Relaxed crystal structures

Ba2NF (I41/amd), relaxed in r2SCAN:
{"group": "I4_1/amd", "origin": 2, "cell": {"a": 5.679, "c": 11.488}, "sites": [["Ba", "8e", 0, 0.25, 0.1055], ["N", "4a", 0, 0.75, 0.125], ["F", "4b", 0, 0.25, 0.375]]}

Zn2NF (I41/amd), relaxed in r2SCAN:
{"group": "I4_1/amd", "origin": 2, "cell": {"a": 4.131, "c": 10.33}, "sites": [["Zn", "8e", 0, 0.25, 0.0787], ["N", "4a", 0, 0.75, 0.125], ["F", "4b", 0, 0.25, 0.375]]}

TiNF (I41md), relaxed in r2SCAN:
{"group": "I4_1md", "cell": {"a": 3.871, "c": 9.916}, "sites": [["Ti", "4a", 0, 0, 0], ["N", "4a", 0, 0, 0.1804], ["F", "4a", 0, 0, 0.7397]]}

TiNF (P4/nmm), relaxed in r2SCAN:
{"group": "P4/nmm", "origin": 2, "cell": {"a": 3.772, "c": 4.925}, "sites": [["Ti", "2c", 0.25, 0.25, 0.1364], ["N", "2a", 0.75, 0.25, 0], ["F", "2c", 0.25, 0.25, 0.4988]]}

Ba2NF (Cccm), relaxed in r2SCAN:
{"group": "Cccm", "cell": {"a": 8.037, "b": 11.384, "c": 8.038}, "sites": [["Ba", "8h", 0, 0.2388, 0.25], ["Ba", "8l", 0.2386, 0.0157, 0], ["N", "4a", 0, 0, 0.25], ["N", "4e", 0.25, 0.25, 0], ["F", "4b", 0, 0.5, 0.25], ["F", "4f", 0.25, 0.75, 0]]}

La4N3F3 (Pmma), relaxed in r2SCAN:
{"group": "Pmma", "cell": {"a": 5.286, "b": 5.127, "c": 12.258}, "sites": [["F", "4g", 0, 0.2592, 0], ["La", "2f", 0.25, 0.5, 0.1337], ["La", "2e", 0.75, 0, 0.1492], ["N", "2e", 0.25, 0, 0.1875], ["F", "2f", 0.75, 0.5, 0.1806], ["La", "2e", 0.25, 0, 0.3727], ["La", "2f", 0.75, 0.5, 0.3953], ["N", "2f", 0.25, 0.5, 0.4044], ["N", "2e", 0.75, 0, 0.3482]]}

La6N5F3 (R-3m), relaxed in r2SCAN:
{"group": "R-3m", "cell": {"a": 3.846, "c": 59.17}, "sites": [["N", "3a", 0, 0, 0], ["La", "6c", 0, 0, 0.6921], ["N", "6c", 0, 0, 0.3842], ["La", "6c", 0, 0, 0.0763], ["N", "6c", 0, 0, 0.7683], ["La", "6c", 0, 0, 0.4605], ["F", "6c", 0, 0, 0.14], ["F", "3b", 0, 0, 0.5]]}
